Relaxed structures: amorphous Mg38B31Si31 oxide

A learned potential made each cell by melting and quenching, and DFT then relaxed it at 0 K.

A cell of the glass, with its volume free (B12Mg15O57Si12), relaxed in r2SCAN+rVV10:
96
Lattice="10.4879 0 0 0 10.4879 0 0 0 10.4879" pbc="T T T"
O 4.738 7.09 0.36
Mg 10.407 0.08 0.532
O 3.319 2.612 0.514
Mg 5.229 9.029 0.525
O 8.425 10.337 0.675
O 2.886 8.965 0.777
O 6.732 2.334 0.94
Mg 1.509 3.457 0.939
O 7.428 5.575 1.457
O 2.019 5.236 1.608
O 10.155 5.66 1.665
O 0.667 9.061 1.71
B 1.99 9.446 1.747
Mg 3.898 5.951 1.813
O 4.989 0.251 1.933
O 10.121 1.595 1.855
Mg 8.152 1.4 1.971
Mg 6.575 3.954 2.029
Mg 3.443 1.526 2.318
B 0.936 5.724 2.265
Si 8.678 5.947 2.321
O 6.333 8.889 2.321
O 2.393 10.351 2.646
O 1.637 2.492 2.679
O 8.743 7.614 2.73
B 0.549 1.724 2.835
O 4.888 4.535 2.841
B 5.275 9.795 2.795
O 7.923 3.015 3.167
Si 7.697 8.769 3.189
O 8.489 10.232 3.234
Mg 0.264 8.068 3.322
O 3.81 7.231 3.362
O 1.01 6.307 3.496
O 8.641 5.221 3.794
O 4.68 9.399 3.959
O 0.308 0.96 4.059
B 8.475 3.87 4.056
B 4.679 4.268 4.162
B 4.448 8.035 4.192
O 3.548 1.436 4.43
Si 9.476 0.102 4.51
Mg 2.234 0.058 4.614
O 5.213 3.063 4.677
Mg 2.502 6.414 4.734
O 7.26 8.606 4.72
O 1.837 8.477 4.872
O 3.971 5.022 5.04
O 9.933 9.075 4.971
B 4.262 2.224 5.204
O 8.914 3.462 5.287
O 4.953 7.627 5.453
O 8.57 0.79 5.603
Si 6.289 8.535 5.996
Si 0.758 8.86 6.019
Si 8.525 2.277 6.31
O 4.088 2.219 6.65
O 1.12 10.315 6.553
O 1.747 2.737 6.673
Mg 4.503 5.975 6.681
O 2.592 6.366 6.727
O 5.715 9.828 6.768
O 7.157 2.384 7.047
O 9.995 2.173 7.133
B 0.489 3.163 7.071
O 6.886 7.593 7.133
O 0.436 7.741 7.142
B 2.971 2.796 7.271
O 0.192 4.418 7.44
Mg 5.751 1.163 7.53
Si 1.752 7.03 7.906
Mg 0.128 0.393 8.193
Mg 8.33 7.641 8.419
Mg 5.378 8.465 8.39
O 3.096 3.384 8.493
O 4.876 6.47 8.528
O 2.598 8.205 8.608
O 9.07 9.555 8.661
Si 10.379 5.157 8.894
O 9.083 6.018 8.94
O 1.247 6.051 9.088
O 6.997 0.797 9.19
O 5.473 2.737 9.181
O 4.303 9.862 9.379
O 8.26 3.178 9.542
O 1.467 10.379 9.613
O 10.013 1.549 9.692
B 9.57 2.793 9.735
O 6.843 8.729 9.711
Si 2.759 9.431 9.673
Si 7.888 9.979 9.703
Si 6.918 2.307 9.846
Si 4.081 3.357 9.804
B 4.714 6.186 9.841
O 0.024 3.851 9.956
O 4.417 4.87 10.318

A cell of the glass, with its volume free (B12Mg15O59Si13), relaxed in r2SCAN+rVV10:
99
Lattice="10.5452 0 0 0 10.5452 0 0 0 10.5452" pbc="T T T"
B 2.65 1.319 0.001
O 0.872 6.111 0.237
Mg 3.187 6.27 0.289
B 6.247 7.106 0.264
O 2.037 0.226 0.445
Si 4.277 3.362 0.63
O 7.043 8.089 0.559
O 3.738 1.775 0.764
O 7.889 2.053 0.807
O 3.077 4.352 0.922
O 9.148 10.52 0.944
O 0.189 3.132 0.962
Mg 0.327 1.026 1.143
O 5.102 6.793 1.115
B 8.015 0.683 1.198
Mg 8.717 8.476 1.368
O 5.579 3.511 1.552
O 6.966 0.117 1.865
Si 7.055 3.015 1.935
O 2.575 7.322 1.872
O 8.017 4.287 1.966
O 9.185 6.628 2.041
Mg 0.692 6.592 2.138
Mg 3.338 0.298 2.25
B 0.102 3.579 2.264
B 5.415 6.747 2.469
Si 8.127 5.699 2.809
B 3.308 7.934 2.802
B 6.298 0.801 2.898
O 1.605 1.017 2.859
O 0.462 4.727 2.855
O 6.616 6.355 2.935
O 6.847 2.054 3.202
O 10.123 2.582 3.21
O 5.085 0.37 3.303
O 0.47 8.234 3.344
O 4.449 7.218 3.351
O 3.12 9.159 3.374
O 8.66 8.462 3.595
Si 0.726 1.684 4.016
B 9.913 7.965 4.082
O 8.507 5.261 4.318
B 7.943 9.175 4.545
Mg 1.488 9.569 4.47
O 7.882 10.475 4.515
Mg 10.196 4.304 4.687
O 4.534 4.785 4.83
O 0.136 0.496 4.902
O 1.4 2.898 4.899
Mg 4.544 10.113 5.035
Mg 4.125 6.56 5.297
O 9.961 7.346 5.277
O 5.322 2.31 5.606
O 7.424 8.405 5.648
O 2.812 0.232 5.763
Mg 8.267 6.508 5.797
Mg 9.067 0.667 5.895
Si 4.557 3.708 5.969
O 4.602 8.3 6.032
B 1.89 2.801 6.21
O 7.986 2.156 6.271
O 1.54 8.685 6.316
O 6.145 0.043 6.37
Si 6.502 1.667 6.517
O 0.079 4.913 6.476
Mg 0.915 6.875 6.475
O 3.1 3.222 6.571
O 2.773 6.169 6.724
Si 7.111 9.383 6.985
Si 2.293 9.907 7.032
O 0.977 2.291 7.097
O 5.389 4.292 7.289
O 8.53 9.962 7.496
O 7.84 6.191 7.565
Si 4.605 8.414 7.655
B 0.05 4.997 7.823
B 3.156 6.14 8.042
O 3.557 9.608 8.039
O 6.131 1.893 8.11
O 6.16 8.701 8.099
O 1.161 10.538 8.095
O 0.14 6.393 8.258
Si 0.928 1.569 8.523
O 4.101 7.119 8.483
Si 5.915 3.424 8.551
O 0.016 4.041 8.793
O 2.703 5.386 9.045
Si 7.618 5.663 9.014
O 7.385 3.987 9.083
Mg 9.701 9.937 9.109
O 10.107 1.406 9.381
O 2.138 2.138 9.522
O 4.803 3.482 9.675
O 6.31 6.194 9.789
Si 10.255 6.707 9.836
Mg 9.181 3.182 9.967
O 8.906 5.775 10.004
O 9.923 8.264 10.101
Mg 1.509 4.244 10.161

A cell of the glass, with its volume free (B12Mg15O57Si12), relaxed in r2SCAN+rVV10:
96
Lattice="10.5374 0 0 0 10.5374 0 0 0 10.5374" pbc="T T T"
O 1.275 7.026 0.135
B 1.57 5.671 0.391
Mg 5.426 7.257 0.431
Mg 9.986 8.493 0.393
O 2.811 9.163 0.567
O 5.841 9.139 0.818
Mg 4.331 10.423 0.857
O 2.038 2.483 1.02
O 2.616 5.227 1.033
O 8.518 9.273 1.298
Si 7.073 9.484 1.819
B 2.743 2.194 2.133
O 3.717 1.304 2.205
O 0.493 8.943 2.17
O 4.747 6.872 2.267
O 6.701 0.47 2.412
O 10.124 0.913 2.419
Mg 2.366 8.911 2.697
B 9.571 2.086 2.797
Mg 3.106 5.781 2.779
O 10.392 3.194 2.919
O 8.251 2.261 3.053
B 1.109 3.655 3.115
O 6.731 8.494 3.134
O 4.243 9.395 3.114
B 7.089 1.544 3.208
Si 10.529 10.078 3.166
O 2.321 2.967 3.26
O 1.195 5.027 3.25
Si 5.175 8.073 3.262
O 9.725 6.362 3.362
Mg 4.749 0.623 3.715
B 0.079 5.531 3.957
O 2.561 7.392 3.992
O 1.456 10.433 3.976
O 6.181 1.888 4.169
B 8.669 6.544 4.256
O 9.457 9.776 4.328
O 7.788 5.585 4.623
O 3.662 5.228 4.674
O 5.029 7.545 4.858
Mg 4.001 3.295 5.041
O 8.55 7.713 4.976
O 3.459 1.219 5.128
Si 3.545 6.78 5.121
O 10.468 5.095 5.219
Si 1.881 0.724 5.349
B 9.447 8.766 5.298
O 0.677 1.832 5.619
Mg 6.796 6.901 5.71
Mg 6.741 1.899 6.129
O 8.606 2.508 6.103
Mg 8.7 4.54 6.083
O 5.641 3.537 6.223
O 6.154 10.501 6.324
O 10.121 8.762 6.415
Mg 1.273 4.584 6.484
O 2.79 3.451 6.58
O 3.113 7.123 6.683
O 2.072 10.352 6.671
Si 10.064 2.244 6.751
O 5.632 5.861 6.842
Mg 4.029 10.521 6.882
B 5.384 4.562 7.08
O 7.282 8.042 7.334
O 10.41 3.661 7.475
Si 6.42 9.445 7.537
B 2.052 7.134 7.609
O 8.388 5.679 7.671
O 1.231 6.098 7.716
O 10.063 0.988 7.811
Mg 0.587 9.622 7.768
O 4.905 9.02 7.917
O 4.195 1.696 7.99
Si 3.483 3.189 7.987
Mg 4.905 7.024 8.229
O 4.64 4.302 8.264
O 6.522 1.78 8.451
O 1.979 8.241 8.5
Si 7.877 6.955 8.57
Mg 10.138 5.538 8.713
O 7.312 10.103 8.735
B 5.231 1.559 8.975
B 7.387 0.873 9.08
O 2.398 3.264 9.14
O 6.53 6.783 9.441
O 9.214 7.265 9.439
Si 9.921 0.913 9.479
O 0.007 9.998 9.7
O 3.834 7.064 9.825
O 8.389 1.287 9.878
O 0.115 2.213 10.044
Si 2.541 7.963 10.082
O 5.003 1.159 10.176
Si 1.336 3.184 10.316
O 0.653 4.72 10.37

A cell of the glass, with its volume free (B12Mg15O57Si12), relaxed in r2SCAN+rVV10:
96
Lattice="10.391 0 0 0 10.391 0 0 0 10.391" pbc="T T T"
O 1.389 8.729 0.263
O 9.819 4.027 0.385
Si 6.778 5.769 0.536
O 3.721 7.062 0.638
Si 8.191 9.804 1.107
O 8.827 0.952 1.177
O 6.835 4.254 1.172
O 3.625 0.867 1.389
B 0.405 3.84 1.37
O 0.826 2.564 1.485
O 9.291 8.618 1.474
Si 0.544 8.649 1.602
O 6.498 6.829 1.723
O 0.817 4.879 2.177
O 0.94 7.266 2.309
Mg 4.613 7.311 2.295
O 7.183 9.651 2.343
O 0.858 10.03 2.382
Mg 2.164 1.474 2.468
B 8.738 1.466 2.467
B 0.298 6.1 2.518
Si 6.833 3.746 2.687
O 7.782 2.405 2.835
Mg 7.847 7.69 2.895
O 9.363 6.149 3.027
O 5.361 3.475 3.201
O 9.505 1.037 3.499
O 3.609 6.199 3.504
O 2.706 3.074 3.577
Mg 5.904 0.021 3.651
O 7.515 4.848 3.687
B 8.884 5.032 3.736
O 4.914 8.725 3.739
B 0.301 10.366 3.695
Si 4.184 2.859 4.122
O 1.376 0.816 4.225
O 4.506 1.276 4.298
B 2.7 6.606 4.337
O 9.682 4.178 4.368
O 10.253 9.345 4.519
Mg 1.313 3.975 4.588
O 1.457 5.965 4.563
Mg 9.133 2.378 4.927
O 7.61 7.812 4.857
O 7.138 0.364 5.247
O 2.891 7.712 5.21
Si 4.457 8.263 5.207
B 1.323 1.287 5.542
O 4.189 3.55 5.633
Mg 8.609 9.377 5.597
B 6.916 7.047 5.748
O 0.583 2.416 5.764
O 5.477 7.101 5.805
B 0.948 6.04 5.912
Mg 3.907 0.796 6.115
Mg 1.026 9.008 6.215
O 7.807 2.631 6.297
O 4.402 9.384 6.365
O 2.023 0.604 6.463
O 0.439 7.132 6.451
Si 6.916 1.303 6.562
B 5.112 3.351 6.646
O 1.243 4.909 6.62
O 7.426 6.28 6.729
O 5.393 1.943 6.839
O 9.793 10.062 7.053
Mg 7.697 4.398 7.171
O 5.709 4.3 7.344
Mg 0.378 3.374 7.574
O 7.119 0.303 7.815
Mg 5.642 6.335 7.764
O 1.86 8.584 8.044
B 9.991 0.553 8.054
Mg 1.515 6.583 8.144
O 9.613 1.828 8.228
Mg 3.902 8.621 8.153
O 9.242 4.485 8.285
O 3.65 6.604 8.372
O 5.798 8.448 8.567
Si 6.501 9.807 9.034
O 1.574 3.013 9.1
O 0.411 0.18 9.219
Si 1.647 9.54 9.312
O 3.144 10.22 9.342
B 2.813 3.332 9.538
O 3.831 2.388 9.592
O 0.395 6.237 9.624
Si 9.542 5.278 9.656
O 5.61 5.729 9.771
O 5.54 0.403 9.911
Si 3.94 6.006 9.894
O 3.129 4.61 9.958
O 7.775 9.503 9.996
Mg 0.015 2.075 10.068
O 8.176 6.027 10.176
Si 4.038 0.921 10.26

A cell of the glass, with its volume free (B12Mg15O57Si12), relaxed in r2SCAN+rVV10:
96
Lattice="10.2711 0 0 0 10.2711 0 0 0 10.2711" pbc="T T T"
Si 2.294 2.415 0.135
O 0.637 2.743 0.266
Mg 5.832 7.338 0.282
Mg 3.538 5.381 0.416
O 1.241 7.581 0.419
O 6.361 3.099 0.509
Mg 5.02 0.166 0.601
B 9.837 1.938 0.898
O 3.295 9.616 1.126
O 9.541 6.112 1.194
O 4.052 7.329 1.444
O 10.138 0.629 1.549
O 1.856 5.221 1.496
Si 0.862 6.468 1.641
O 6.334 9.425 1.589
O 2.598 2.281 1.707
O 9.198 2.825 1.897
B 7.322 8.56 1.93
Si 5.715 2.955 1.964
B 3.556 8.486 1.959
O 5.108 1.472 2.089
O 8.686 9.061 2.1
B 9.031 0.101 2.16
O 4.674 4.22 2.195
O 7.169 7.278 2.21
B 8.149 2.323 2.588
Mg 1.377 3.486 2.677
O 8.103 0.936 2.846
Mg 3.043 0.773 2.89
O 0.65 7.409 2.917
O 7.033 3.023 2.98
Mg 8.95 7.126 3.062
O 3.25 8.872 3.281
Mg 6.025 0.226 3.357
O 0.355 4.82 3.573
Si 4.595 4.768 3.743
O 1.576 1.683 4.034
O 5.968 5.544 3.999
O 3.321 5.65 4.169
B 9.633 4.653 4.389
O 8.568 5.61 4.411
Mg 1.728 8.071 4.362
O 4.366 0.871 4.562
O 4.62 3.404 4.57
O 5.85 8.971 4.552
O 8.437 8.38 4.883
B 1.308 0.932 5.107
Si 7.088 5.539 5.132
O 9.518 3.538 5.194
Mg 3.938 9.314 5.252
O 1.839 9.97 5.419
Si 4.574 2.137 5.548
B 3.376 6.152 5.498
Si 6.903 8.378 5.551
O 3.174 7.495 5.667
O 0.346 7.726 5.692
B 9.454 8.271 5.85
O 6.769 6.84 6.035
O 0.343 1.3 6.13
O 7.094 4.284 6.078
O 6.1 1.901 6.202
Si 10.007 2.772 6.505
O 3.625 5.412 6.585
O 3.528 2.409 6.747
O 6.91 9.253 6.919
Si 7.003 2.984 6.989
O 9.23 8.958 7.074
Mg 0.853 9.631 7.224
O 4.086 9.582 7.231
O 8.565 2.553 7.35
O 0.649 3.544 7.584
B 8.053 9.491 7.6
Mg 3.538 7.324 7.686
Mg 2.689 4.143 7.768
Mg 3.841 1.142 8.136
O 6.253 3.439 8.327
O 1.764 8.331 8.358
B 4.884 9.341 8.363
O 8.057 0.062 8.642
O 2.497 5.973 8.916
O 10.079 6.304 8.927
O 4.944 8.082 8.877
O 0.139 0.057 9.047
O 5.28 0.216 9.025
Mg 9.62 3.432 9.127
Si 1.283 6.997 9.142
B 9.188 0.549 9.252
O 2.534 1.064 9.549
O 3.118 3.567 9.648
O 8.127 4.749 9.645
Si 6.495 4.285 9.686
O 7.716 7.404 9.815
O 5.475 5.456 9.996
Si 8.794 6.29 9.987
O 8.912 1.677 10.056
Mg 1.695 9.625 10.147

A cell of the glass, with its volume free (B14Mg15O60Si12), relaxed in r2SCAN+rVV10:
101
Lattice="10.5232 0 0 0 10.5232 0 0 0 10.5232" pbc="T T T"
O 2.666 2.598 0.406
Mg 0.147 10.157 0.517
O 7.518 8.718 0.568
O 0.589 6.366 0.68
B 4.021 7.341 0.736
O 0.486 3.987 0.773
O 8.131 2.711 0.894
O 5.033 3.357 0.862
B 10.421 5.17 1.049
B 3.138 9.637 0.989
Si 6.936 10.141 1.046
B 3.762 2.717 1.083
Mg 8.19 7.03 1.194
O 4.392 6.201 1.37
O 3.325 8.325 1.374
O 10.423 1.344 1.51
O 9.191 5.362 1.624
O 2.309 10.386 1.829
Si 8.911 1.735 1.899
Mg 1.296 2.66 1.947
O 5.585 9.951 1.907
O 8.135 0.244 2.05
B 5.172 2.972 2.274
O 3.938 2.339 2.436
Mg 7.894 4.072 2.373
O 0.277 9.37 2.443
B 1.37 10.06 2.81
O 6.141 3.242 3.099
Mg 5.101 6.497 3.118
O 8.213 7.822 3.074
B 5.532 9.498 3.22
O 8.792 2.471 3.338
Mg 9.087 9.503 3.295
O 6.968 5.579 3.587
O 5.27 8.281 3.603
O 1.179 3.255 3.79
O 1.494 0.193 4.03
O 5.867 0.018 4.103
Si 8.06 6.649 4.144
O 4.201 5.277 4.32
O 9.524 5.956 4.366
B 0.407 2.969 4.729
Mg 5.875 4.251 4.768
O 1.656 6.378 4.776
Mg 8.393 1.755 5.103
O 8.922 10.304 5.076
B 2.138 0.165 5.229
Si 3.143 5.953 5.325
Si 0.154 6.54 5.339
B 5.805 10.521 5.445
O 7.514 7.092 5.621
O 10.334 8.123 5.594
O 10.133 2.718 5.691
O 2.575 9.483 5.71
O 2.271 1.336 5.946
O 3.913 7.269 5.858
O 6.472 1.065 6.038
O 7.425 3.336 6.118
Si 9.517 9.371 6.241
O 5.196 9.573 6.19
O 4.897 3.331 6.367
Si 3.825 8.758 6.428
O 2.838 4.964 6.564
O 10.409 5.647 6.678
Si 6.246 2.48 6.867
B 7.673 7.475 6.902
B 2.855 1.496 7.202
O 8.302 8.702 7.196
Mg 9.315 3.629 7.296
O 10.44 10.217 7.257
Si 3.769 3.989 7.464
O 3.501 0.525 7.842
O 2.766 2.743 7.823
B 0.593 5.391 7.877
O 7.249 6.742 7.959
O 3.525 8.498 8.034
O 9.03 1.851 8.156
O 0.484 4.147 8.316
O 6.069 2.15 8.401
O 1.102 6.482 8.537
Si 9.987 0.628 8.564
O 4.425 4.656 8.705
O 8.229 4.382 8.754
O 5.702 9.093 8.809
Mg 2.206 9.909 8.914
B 4.597 8.363 8.967
Mg 5.041 0.501 9.188
Si 7.943 5.874 9.202
Mg 7.641 9.119 9.178
O 0.896 0.993 9.259
Mg 7.633 2.378 9.585
Mg 1.31 2.989 9.606
O 9.22 6.94 9.588
O 9.21 10.225 9.624
Si 0.379 7.169 9.825
O 4.4 7.39 9.927
O 0.913 8.682 9.911
O 6.67 0.59 10.329
Mg 5.14 5.236 10.343
O 3.562 10.159 10.346
O 6.983 5.923 10.496
